Relaxed structures from a DFT study of interstitial F in amorphous Ga-Zn oxide (Ga:Zn = 5:1)

They can include metastable forms and reference structures, such as a clean host or a free molecule. Learned potentials proposed many of the starting structures, and made any amorphous part.

A periodic cell (FGa60O102Zn12, charge -1), relaxed in r2SCAN:
175
Lattice="12.7669 0 0 0 12.7669 0 0 0 12.7669" pbc="T T T"
O 5.421 11.528 0.009
O 10.919 3.91 0.136
O 0.751 5.167 0.094
Ga 3.703 7.042 0.139
O 12.22 12.114 0.104
O 0.543 2.162 0.332
O 12.006 9.193 0.288
O 7.524 0.519 0.351
Ga 5.897 9.809 0.365
Ga 11.795 1.061 0.599
Ga 1.211 8.965 0.582
Ga 7.085 2.294 0.656
Ga 1.252 11.773 0.719
O 2.684 0.236 0.778
Zn 10.922 10.837 0.837
O 5.868 3.99 1.043
O 10.549 6.533 0.955
O 4.651 8.553 0.96
O 2.812 3.091 1.212
O 7.58 9.79 1.166
Zn 4.457 12.556 1.342
O 8.062 6.005 1.359
Zn 8.289 11.838 1.409
O 3.037 6.047 1.549
Ga 1.749 1.593 1.711
Ga 11.469 8.012 1.732
O 0.561 7.609 1.784
Ga 4.479 3.079 1.923
Ga 11.177 3.622 1.928
Ga 1.09 5.833 1.855
O 1.633 10.282 1.903
O 0.581 0.125 2.191
O 5.23 1.425 2.159
O 11.079 1.797 2.194
O 10.148 9.384 2.198
Ga 6.655 5.265 2.278
O 7.888 2.26 2.389
O 12.75 4.28 2.53
Ga 9.647 6.172 2.64
O 10.082 11.96 2.626
Ga 8.17 8.909 2.72
Ga 4.889 8.225 2.786
O 5.326 6.441 2.878
O 9.84 4.364 2.956
O 4.388 11.327 2.96
O 7.163 12.14 3.029
Ga 6.737 1.122 3.275
Ga 2.782 10.465 3.331
Ga 3.637 5.656 3.365
O 11.211 7.131 3.36
O 6.324 9.16 3.372
Ga 10.431 0.741 3.618
O 1.579 2.054 3.611
O 4.291 3.911 3.573
O 1.744 5.494 3.612
O 8.49 7.265 3.609
O 3.39 8.742 3.722
O 6.996 4.316 3.825
Ga 10.304 10.506 3.826
Ga 6.009 10.93 3.76
Ga 8.608 3.303 3.925
Ga 0.879 0.334 3.968
Ga 0.694 3.671 4.172
O 8.702 9.658 4.433
O 9.136 1.577 4.633
O 1.895 11.666 4.554
O 11.963 0.347 4.667
O 11.814 9.806 4.681
Ga 11.954 7.891 4.838
O 6.233 1.784 4.92
Ga 5.533 3.579 4.951
O 11.938 2.964 5.131
F 11.981 5.511 5.218
O 3.608 6.289 5.195
Ga 1.751 6.058 5.425
Ga 8.847 7.983 5.403
O 6.582 11.128 5.506
O 10.051 11.563 5.469
O 9.139 4.082 5.588
O 0.817 7.604 5.612
Zn 3.716 8.382 5.676
O 1.567 4.244 5.784
Ga 10.901 4.199 6.006
O 3.791 10.378 5.977
O 10.572 7.689 6.071
Ga 8.404 11.023 6.136
Ga 12.055 1.409 6.249
O 4.16 2.568 6.243
Ga 11.713 10.912 6.309
Ga 2.196 11.175 6.352
O 6.078 4.49 6.455
O 7.844 6.978 6.509
O 5.41 8.002 6.501
Zn 5.092 6.107 6.584
Ga 5.585 1.461 6.693
Zn 8.712 1.474 6.729
O 1.136 1.618 6.717
Zn 7.966 5.093 6.692
Ga 2.439 2.939 6.785
O 0.747 10.15 6.822
Ga 5.318 10.893 6.802
O 8.437 9.392 7.081
O 12.228 12.501 7.234
O 10.579 1.944 7.326
O 2.72 7.964 7.348
O 8.188 12.367 7.431
O 5.108 12.627 7.441
Ga 6.865 8.32 7.539
O 7.016 2.094 7.635
O 10.863 5.055 7.628
Ga 0.978 8.479 7.593
Ga 11.025 6.887 7.689
O 2.509 12.335 7.72
O 10.986 10.227 7.879
O 6.01 10.017 8.237
Ga 0.935 0.331 8.288
O 12.647 7.26 8.302
O 2.453 3.711 8.449
O 4.562 5.897 8.475
Zn 6.547 3.693 8.605
O 8.101 4.825 8.666
Ga 9.56 9.369 8.724
Ga 3.533 7.394 8.85
O 9.758 7.499 8.927
Ga 3.996 12.506 8.966
Ga 10.997 1.509 9.112
Ga 7.574 11.957 9.107
O 7.037 7.556 9.214
O 0.073 1.65 9.275
Zn 10.692 4.418 9.388
Ga 11.664 11.148 9.377
Ga 3.564 4.721 9.533
Zn 1.002 3.308 9.621
Ga 8.423 6.331 9.632
O 1.438 8.849 9.608
O 0.629 11.662 9.613
O 3.46 1.25 9.706
O 8.402 10.405 9.718
O 3.543 10.915 9.826
O 10.595 12.607 9.818
O 2.445 6.222 9.9
O 9.973 2.746 9.984
Ga 5.236 10.084 9.966
O 5.835 11.949 10.004
O 5.208 3.796 10.126
O 4.484 8.363 10.055
O 10.942 9.752 10.312
O 12.414 4.362 10.376
Ga 1.837 10.475 10.358
O 7.948 0.346 10.531
Ga 1.194 7.311 10.63
Ga 5.994 7.443 10.781
Ga 4.224 2.33 10.894
O 2.736 3.522 11.121
O 9.922 5.428 11.087
O 7.457 6.233 11.313
O 12.273 7.041 11.299
O 6.389 9.272 11.407
Ga 9.531 12.733 11.375
Ga 11.145 8.462 11.519
Zn 8.418 9.773 11.593
Ga 6.375 0.064 11.683
Ga 9.66 3.088 11.77
Zn 6.282 4.643 11.78
O 4.945 6.261 11.835
Ga 11.827 5.263 11.876
O 9.38 8.137 11.914
O 5.435 1.661 12.072
O 7.898 3.396 12.185
O 2.168 7.807 12.225
O 1.616 10.462 12.164
O 10.275 1.359 12.314
Ga 8.991 6.394 12.499
O 9.361 11.277 12.489
Ga 1.636 3.603 12.583

A periodic cell (FGa60O102Zn12, charge -1), relaxed in HSE06:
175
Lattice="12.7669 0 0 0 12.7669 0 0 0 12.7669" pbc="T T T"
O 5.442 11.533 0.014
O 0.782 5.161 0.129
O 12.221 12.144 0.126
O 10.984 3.877 0.18
Ga 3.729 7.058 0.156
O 7.53 0.532 0.335
O 0.56 2.154 0.342
O 12.003 9.196 0.299
Ga 5.913 9.813 0.358
Ga 11.783 1.1 0.566
Ga 7.119 2.307 0.641
Ga 1.21 8.971 0.596
Ga 1.251 11.777 0.717
O 2.684 0.232 0.765
Zn 10.926 10.854 0.841
O 5.879 3.986 1.04
O 10.552 6.542 0.961
O 4.673 8.565 0.967
O 7.596 9.791 1.148
O 2.821 3.076 1.226
O 8.066 5.991 1.33
Zn 4.451 12.549 1.341
Zn 8.284 11.848 1.405
O 3.057 6.062 1.554
Ga 1.754 1.575 1.719
Ga 11.467 8.014 1.74
O 0.557 7.611 1.785
Ga 4.492 3.078 1.915
Ga 1.109 5.845 1.869
O 1.655 10.284 1.898
Ga 11.197 3.611 1.968
O 0.617 0.104 2.208
O 5.221 1.422 2.156
O 11.093 1.785 2.197
O 10.15 9.388 2.207
Ga 6.664 5.264 2.269
O 7.881 2.264 2.382
O 12.762 4.277 2.567
Ga 9.648 6.168 2.62
O 10.079 11.952 2.641
Ga 8.187 8.919 2.706
Ga 4.907 8.23 2.79
O 5.341 6.447 2.873
O 9.841 4.365 2.953
O 4.388 11.337 2.975
O 7.156 12.152 3.022
Ga 6.726 1.13 3.259
O 6.34 9.181 3.341
Ga 2.788 10.469 3.336
Ga 3.652 5.664 3.362
O 11.205 7.14 3.365
Ga 10.435 0.737 3.613
O 1.578 2.036 3.621
O 4.307 3.922 3.557
O 1.766 5.505 3.603
O 8.491 7.265 3.578
O 3.41 8.754 3.718
O 7.006 4.313 3.814
Ga 10.3 10.502 3.839
Ga 6.015 10.938 3.753
Ga 8.614 3.302 3.92
Ga 0.878 0.318 3.978
Ga 0.695 3.639 4.186
O 8.703 9.643 4.433
O 9.14 1.579 4.62
O 1.888 11.651 4.565
O 11.96 0.356 4.666
O 11.804 9.8 4.697
Ga 11.947 7.888 4.846
O 6.213 1.783 4.903
Ga 5.533 3.576 4.934
O 11.94 2.966 5.159
F 11.96 5.514 5.231
O 3.598 6.293 5.188
Ga 1.749 6.052 5.404
Ga 8.841 7.966 5.373
O 6.578 11.123 5.501
O 10.041 11.546 5.48
O 9.142 4.076 5.584
O 0.804 7.584 5.622
Zn 3.708 8.388 5.681
O 1.573 4.24 5.768
Ga 10.894 4.199 6.016
O 3.775 10.379 5.986
O 10.556 7.692 6.066
Ga 8.396 11.018 6.146
O 4.144 2.564 6.235
Ga 12.051 1.4 6.255
Ga 11.699 10.896 6.327
O 6.051 4.498 6.428
O 5.433 8.004 6.422
Ga 2.178 11.161 6.36
O 7.854 6.984 6.504
Zn 7.933 5.089 6.646
Zn 5.065 6.117 6.579
Ga 5.563 1.459 6.674
Zn 8.708 1.464 6.733
O 1.128 1.615 6.729
Ga 2.429 2.934 6.785
O 0.735 10.132 6.831
Ga 5.304 10.908 6.788
O 8.42 9.397 7.092
O 12.233 12.488 7.217
O 10.577 1.916 7.333
O 2.717 7.967 7.36
O 8.167 12.358 7.437
O 5.079 12.631 7.427
Ga 6.843 8.341 7.498
O 6.994 2.09 7.606
O 10.86 5.058 7.637
Ga 0.972 8.462 7.591
Ga 10.999 6.888 7.679
O 2.488 12.315 7.731
O 10.957 10.243 7.899
O 5.967 10.01 8.218
Ga 0.915 0.307 8.289
O 12.599 7.3 8.308
O 2.445 3.71 8.445
O 4.531 5.919 8.46
Zn 6.528 3.674 8.59
O 8.058 4.824 8.625
Ga 9.543 9.361 8.725
Ga 3.506 7.408 8.877
O 9.722 7.483 8.924
Ga 3.983 12.502 8.961
Ga 10.993 1.509 9.122
Ga 7.576 11.948 9.116
O 6.97 7.571 9.172
O 0.07 1.625 9.281
Zn 10.788 4.441 9.412
Ga 11.635 11.143 9.406
Ga 3.558 4.725 9.503
Ga 8.333 6.352 9.528
O 1.465 8.821 9.627
O 0.607 11.632 9.61
O 3.479 1.255 9.692
Zn 1.036 3.252 9.665
O 8.393 10.395 9.722
O 3.535 10.927 9.846
O 10.587 12.615 9.841
O 2.455 6.216 9.932
O 10.011 2.778 9.978
Ga 5.226 10.088 9.957
O 5.834 11.941 9.996
O 5.188 3.811 10.115
O 4.474 8.373 10.069
O 10.934 9.726 10.316
O 12.476 4.362 10.416
Ga 1.829 10.464 10.36
O 7.935 0.344 10.525
Ga 1.215 7.305 10.676
Ga 5.994 7.466 10.783
Ga 4.223 2.336 10.884
O 2.719 3.493 11.126
O 9.972 5.331 11.172
O 7.489 6.242 11.251
O 12.29 7.03 11.324
Ga 9.511 0.009 11.393
O 6.391 9.277 11.401
Ga 11.159 8.45 11.533
Zn 8.445 9.774 11.603
Ga 6.367 0.073 11.677
Ga 9.691 3.185 11.755
Zn 6.302 4.657 11.771
Ga 11.862 5.244 11.92
O 4.99 6.29 11.864
O 9.396 8.124 11.913
O 5.441 1.672 12.048
O 7.912 3.416 12.177
O 1.587 10.46 12.163
O 10.268 1.407 12.297
O 2.185 7.814 12.254
Ga 9.005 6.382 12.473
O 9.37 11.302 12.487
Ga 1.652 3.594 12.607
